Relaxed structures: Pm-3m TiTc(100) on Fm-3m SrS(100)

2 cells of TiTc(100) on 1 of SrS(100), with [01-1] along [011]; the film is strained by −2.5% and −2.5% in the plane and +2.0% along its normal. The learned potential PET-MAD placed the film on the substrate, for up to three pairs of terminations. DFT then relaxed up to 6 Å on each side of the interface, with the rest of the substrate held and the rest of the film rigid, and the same atoms of each slab alone.

The interface (6 S, 6 Sr, 8 Tc and 8 Ti atoms), relaxed in r2SCAN+rVV10:
28
Lattice="4.2603 0 0 0 4.2603 0 0 0 43.2" pbc="T T F"
S 0.004 0.003 7.451
Sr 2.134 2.133 7.497
Sr 0.005 0.004 10.439
S 2.133 2.134 10.454
S 0 0 13.461
Sr 2.13 2.13 13.461
Sr 0 0 16.473
S 2.13 2.13 16.473
Sr 2.132 2.126 19.489
S 0.002 4.256 19.46
Sr 0.002 4.253 22.42
S 2.135 2.122 22.569
Tc 1.079 1.438 24.915
Tc 3.198 2.797 24.914
Ti 3.209 0.995 26.535
Ti 1.069 3.239 26.535
Tc 1.074 1.062 28.047
Tc 3.204 3.169 28.046
Ti 3.206 1.046 29.633
Ti 1.072 3.183 29.632
Tc 1.074 1.049 31.219
Tc 3.204 3.179 31.219
Ti 3.203 1.05 32.755
Ti 1.073 3.18 32.755
Tc 1.074 1.049 34.379
Tc 3.204 3.179 34.379
Ti 3.206 1.047 35.721
Ti 1.076 3.177 35.721

The strained slab of Pm-3m TiTc(100) alone (8 Tc and 8 Ti atoms), relaxed in r2SCAN+rVV10:
16
Lattice="4.2603 0 0 0 4.2603 0 0 0 24" pbc="T T F"
Tc 1.416 1.025 6.622
Tc 2.88 3.149 6.622
Ti 3.254 1.022 8.187
Ti 1.043 3.151 8.187
Tc 1.1 1.022 9.71
Tc 3.198 3.152 9.71
Ti 3.223 1.022 11.295
Ti 1.074 3.152 11.295
Tc 1.083 1.022 12.88
Tc 3.214 3.152 12.88
Ti 3.213 1.023 14.416
Ti 1.083 3.153 14.416
Tc 1.084 1.022 16.04
Tc 3.214 3.152 16.04
Ti 3.216 1.02 17.382
Ti 1.086 3.15 17.382

The interface (6 S, 6 Sr, 8 Tc and 8 Ti atoms), relaxed in r2SCAN+rVV10:
28
Lattice="4.2603 0 0 0 4.2603 0 0 0 43.2" pbc="T T F"
S 0.004 0.003 7.254
Sr 2.134 2.133 7.3
Sr 0.005 0.004 10.242
S 2.133 2.134 10.257
S 0 0 13.264
Sr 2.13 2.13 13.264
Sr 0 0 16.276
S 2.13 2.13 16.276
S 0 0 19.278
Sr 2.13 2.131 19.298
Sr 0 0 22.2
S 2.129 2.132 22.339
Ti 2.124 2.139 25.037
Ti 4.253 0.01 25.332
Tc 2.124 0.009 26.576
Tc 4.254 2.139 26.576
Ti 4.254 0.009 28.235
Ti 2.124 2.139 28.214
Tc 2.124 0.009 29.791
Tc 4.255 2.139 29.791
Ti 4.255 0.009 31.367
Ti 2.125 2.139 31.367
Tc 2.126 0.009 32.952
Tc 4.256 2.139 32.952
Ti 4.256 0.011 34.511
Ti 2.126 2.141 34.511
Tc 2.123 0.015 35.959
Tc 4.253 2.145 35.959

The strained slab of Pm-3m TiTc(100) alone (8 Tc and 8 Ti atoms), relaxed in r2SCAN+rVV10:
16
Lattice="4.2603 0 0 0 4.2603 0 0 0 24" pbc="T T F"
Ti 4.256 0.004 6.569
Ti 2.126 2.134 6.569
Tc 2.125 0.004 7.943
Tc 4.255 2.135 7.943
Ti 4.255 0.004 9.588
Ti 2.125 2.135 9.588
Tc 2.124 0.005 11.159
Tc 4.255 2.135 11.159
Ti 4.255 0.005 12.736
Ti 2.124 2.135 12.736
Tc 2.125 0.005 14.32
Tc 4.255 2.135 14.32
Ti 4.256 0.007 15.879
Ti 2.126 2.137 15.879
Tc 2.123 0.011 17.328
Tc 4.253 2.141 17.328
